Relaxed crystal structures

ZnIn2GeN4 (I-42m), relaxed in r2SCANh:
{"group": "I-42m", "cell": {"a": 4.764, "c": 9.359}, "sites": [["Zn", "2a", 0, 0, 0], ["In", "4d", 0, 0.5, 0.25], ["Ge", "2b", 0, 0, 0.5], ["N", "8i", 0.2313, 0.2313, 0.3894]]}
